Relaxed structures: Fm-3m Al(110) on Fm-3m Co2FeGa(111)

5 cells of Al(110) on 4 of Co2FeGa(111), with [001] along [10-1]; the film is strained by +0.5% and −1.5% in the plane and +0.6% along its normal. The learned potential PET-MAD placed the film on the substrate, for up to three pairs of terminations. DFT then relaxed up to 6 Å on each side of the interface, with the rest of the substrate held and the rest of the film rigid, and the same atoms of each slab alone.

The interface (Al45Co32Fe16Ga16), relaxed in r2SCAN+rVV10:
109
Lattice="3.9973 0 0 0 13.8469 0 0 0 38.4" pbc="T T F"
Ga 1.999 1.154 6.814
Ga 0 4.616 6.814
Ga 1.999 8.077 6.814
Ga 0 11.539 6.814
Co 0 2.308 7.63
Co 1.999 5.769 7.63
Co 0 9.231 7.63
Co 1.999 12.693 7.63
Fe 0 0 8.446
Fe 1.999 3.462 8.446
Fe 0 6.924 8.446
Fe 1.999 10.385 8.446
Co 1.999 1.154 9.262
Co 0 4.616 9.262
Co 1.999 8.077 9.262
Co 0 11.539 9.262
Ga 0 2.308 10.078
Ga 1.999 5.769 10.078
Ga 0 9.231 10.078
Ga 1.999 12.693 10.078
Co 0 0 10.894
Co 1.999 3.462 10.894
Co 0 6.924 10.894
Co 1.999 10.385 10.894
Fe 1.999 1.154 11.71
Fe 0 4.616 11.71
Fe 1.999 8.077 11.71
Fe 0 11.539 11.71
Co 0 2.308 12.526
Co 1.999 5.769 12.526
Co 0 9.231 12.526
Co 1.999 12.693 12.526
Ga 0 0 13.342
Ga 1.999 3.462 13.342
Ga 0 6.924 13.342
Ga 1.999 10.385 13.342
Co 1.997 8.074 14.138
Co 1.998 1.157 14.17
Co 3.995 4.614 14.171
Co 0 11.546 14.166
Fe 3.995 9.239 14.95
Fe 3.997 2.306 14.96
Fe 1.995 5.76 14.968
Fe 2 12.707 14.992
Co 0.002 0.009 15.836
Co 1.996 3.462 15.827
Co 3.991 6.913 15.795
Co 1.997 10.402 15.8
Ga 1.991 8.081 16.544
Ga 2.001 1.14 16.649
Ga 0 11.559 16.621
Ga 3.991 4.626 16.655
Co 0.002 2.311 17.387
Co 1.988 5.775 17.439
Co 3.988 9.245 17.372
Co 2.001 12.703 17.484
Fe 2.002 3.466 18.236
Fe 3.982 6.948 18.215
Fe 1.984 10.413 18.241
Fe 0.006 13.825 18.329
Co 1.968 8.142 18.927
Co 3.991 11.531 19.104
Co 2.011 1.088 19.184
Co 0.001 4.676 19.244
Al 0.016 2.284 19.676
Al 3.946 9.216 19.714
Al 2.008 6.006 19.817
Al 1.994 12.522 19.931
Al 2.017 3.571 20.739
Al 3.989 0.06 21.068
Al 1.919 8.314 21.213
Al 0.013 11.129 21.567
Al 0.025 5.417 21.723
Al 0.023 2.522 22.281
Al 2.006 12.506 22.905
Al 2.044 6.825 23.331
Al 2.041 9.741 23.342
Al 2.025 4.07 23.385
Al 2.025 1.219 23.471
Al 0.034 11.079 24.596
Al 0.037 5.515 24.727
Al 0.034 8.294 24.802
Al 0.028 13.73 24.785
Al 0.029 2.701 24.919
Al 2.03 1.325 26.284
Al 2.03 4.095 26.284
Al 2.03 6.864 26.284
Al 2.03 9.634 26.284
Al 2.03 12.403 26.284
Al 0.031 2.707 27.729
Al 0.031 5.477 27.729
Al 0.031 8.246 27.729
Al 0.031 11.015 27.729
Al 0.031 13.785 27.729
Al 2.031 1.32 29.105
Al 2.031 4.09 29.105
Al 2.031 6.859 29.105
Al 2.031 9.628 29.105
Al 2.031 12.398 29.105
Al 0.033 2.699 30.582
Al 0.033 5.468 30.582
Al 0.033 8.237 30.582
Al 0.033 11.007 30.582
Al 0.033 13.776 30.582
Al 2.033 1.311 31.911
Al 2.033 4.081 31.911
Al 2.033 6.85 31.911
Al 2.033 9.62 31.911
Al 2.033 12.389 31.911

The strained slab of Fm-3m Al(110) alone (Al45), relaxed in r2SCAN+rVV10:
45
Lattice="3.9973 0 0 0 13.8469 0 0 0 25.6" pbc="T T F"
Al 2.442 1.165 7.115
Al 2.442 3.935 7.115
Al 2.442 6.704 7.115
Al 2.442 9.473 7.115
Al 2.442 12.243 7.115
Al 0.444 2.55 8.428
Al 0.444 5.319 8.428
Al 0.444 8.089 8.428
Al 0.444 10.858 8.428
Al 0.444 13.628 8.428
Al 2.442 1.166 9.912
Al 2.442 3.936 9.912
Al 2.442 6.705 9.912
Al 2.442 9.474 9.912
Al 2.442 12.244 9.912
Al 0.444 2.551 11.321
Al 0.444 5.321 11.321
Al 0.444 8.09 11.321
Al 0.444 10.86 11.321
Al 0.444 13.629 11.321
Al 2.442 1.168 12.791
Al 2.442 3.937 12.791
Al 2.442 6.707 12.791
Al 2.442 9.476 12.791
Al 2.442 12.245 12.791
Al 0.443 2.55 14.237
Al 0.443 5.319 14.237
Al 0.443 8.088 14.237
Al 0.443 10.858 14.237
Al 0.443 13.627 14.237
Al 2.443 1.163 15.612
Al 2.443 3.932 15.612
Al 2.443 6.701 15.612
Al 2.443 9.471 15.612
Al 2.443 12.24 15.612
Al 0.445 2.541 17.089
Al 0.445 5.31 17.089
Al 0.445 8.08 17.089
Al 0.445 10.849 17.089
Al 0.445 13.618 17.089
Al 2.445 1.154 18.418
Al 2.445 3.923 18.418
Al 2.445 6.693 18.418
Al 2.445 9.462 18.418
Al 2.445 12.231 18.418
